Relaxed surfaces of Zr2TiAl (Fm-3m)

Miller indices refer to the conventional cell with roughly a = 6.9 Å. A slab's termination, or an adsorbate's site, needn't be the most stable one. Unless it was free, the lattice is the bulk crystal's, which may come from another functional.

A (110) slab (5 Al, 5 Ti and 10 Zr atoms, net moment 9.5 μB), relaxed in r2SCAN:
20
Lattice="4.8474 0 0 0 6.8552 0 0 0 24.6947" pbc="T T F"
Zr 2.424 1.716 7.536
Zr 2.424 5.139 7.536
Ti 0 0 7.643
Al 0 3.428 7.626
Ti 2.424 3.428 9.826
Al 2.424 0 9.921
Zr 0 1.688 9.944
Zr 0 5.167 9.944
Ti 0 0 12.347
Zr 2.424 1.724 12.347
Al 0 3.428 12.347
Zr 2.424 5.131 12.347
Al 2.424 0 14.773
Zr 0 1.688 14.751
Zr 0 5.167 14.751
Ti 2.424 3.428 14.869
Ti 0 0 17.052
Al 0 3.428 17.068
Zr 2.424 1.716 17.159
Zr 2.424 5.139 17.159

A (100) slab (3 Al, 3 Ti and 6 Zr atoms, net moment 5.4 μB), relaxed in r2SCAN with the first 4 atoms held:
12
Lattice="4.8474 0 0 0 4.8474 0 0 0 23.569" pbc="T T F"
Zr 2.424 0 10.928
Zr 0 2.424 10.928
Ti 0 0 12.641
Al 2.424 2.424 12.641
Zr 2.424 0 7.598
Zr 0 2.424 7.598
Ti 2.424 2.424 9.187
Al 0 0 9.252
Zr 2.424 0 14.398
Zr 0 2.424 14.398
Al 0 0 15.915
Ti 2.424 2.424 16.086

A (111) slab (6 Al, 6 Ti and 12 Zr atoms, net moment 15.5 μB), relaxed in r2SCAN:
24
Lattice="4.8474 0 0 0 8.3959 0 0 0 26.8736" pbc="T T F"
Al 0 2.77 7.895
Zr 2.424 1.193 8.409
Zr 0 5.676 8.541
Ti 2.424 4.046 9.279
Ti 0 0.12 9.598
Zr 2.424 6.93 10.35
Zr 0 2.872 10.603
Al 2.424 1.334 11.379
Al 0 5.677 11.48
Zr 0 0.016 12.485
Zr 2.424 4.201 12.455
Ti 0 2.799 13.437
Ti 2.424 6.997 13.437
Zr 2.424 1.396 14.419
Zr 0 5.581 14.389
Al 0 8.316 15.393
Al 2.424 4.263 15.494
Zr 0 2.726 16.27
Zr 2.424 7.063 16.523
Ti 0 5.477 17.275
Ti 2.424 1.551 17.595
Zr 0 8.317 18.332
Zr 2.424 4.404 18.465
Al 0 2.827 18.979

A (331) slab (14 Al, 14 Ti and 28 Zr atoms, net moment 35.1 μB), relaxed in r2SCAN with the first 22 atoms held:
56
Lattice="9.6947 0 0 2.4237 10.5646 0 0 0 26.0088" pbc="T T F"
Zr 2.424 6.116 11.039
Zr 7.271 6.116 11.039
Al 4.847 4.448 11.432
Al 9.695 4.448 11.432
Zr 2.424 2.78 11.825
Zr 7.271 2.78 11.825
Ti 4.847 1.112 12.218
Ti 9.695 1.112 12.218
Zr 4.847 10.009 12.611
Zr 9.695 10.009 12.611
Al 2.424 8.34 13.004
Al 7.271 8.34 13.004
Zr 4.847 6.672 13.398
Zr 9.695 6.672 13.398
Ti 2.424 5.004 13.791
Ti 7.271 5.004 13.791
Zr 4.847 3.336 14.184
Zr 9.695 3.336 14.184
Al 2.424 1.668 14.577
Al 7.271 1.668 14.577
Zr 0 0 14.97
Zr 4.847 0 14.97
Ti 2.42 10.386 7.716
Zr 5.007 8.949 8.109
Zr 9.499 8.956 8.104
Al 7.25 7.115 8.426
Al 2.422 7.429 8.377
Zr 4.769 5.583 8.678
Zr 9.757 5.595 8.707
Ti 7.243 3.988 9.105
Ti 2.437 3.856 9.161
Zr 4.879 2.178 9.44
Zr 9.662 2.289 9.546
Al 2.379 0.672 9.837
Al 7.315 0.635 9.857
Zr 7.271 9.542 10.225
Zr 2.428 9.528 10.295
Ti 4.843 7.737 10.569
Ti 9.706 7.762 10.579
Ti 4.851 8.944 15.44
Ti 9.684 8.919 15.43
Zr 7.266 7.153 15.714
Zr 2.424 7.139 15.784
Al 4.892 5.445 16.171
Al 9.651 5.481 16.151
Zr 7.304 3.827 16.463
Zr 2.392 3.939 16.569
Ti 4.834 2.26 16.848
Ti 9.723 2.129 16.904
Zr 2.502 0.533 17.331
Zr 7.209 0.521 17.302
Al 7.273 9.252 17.632
Al 2.445 9.566 17.583
Zr 4.688 7.731 17.9
Zr 9.89 7.725 17.905
Ti 7.275 6.294 18.293
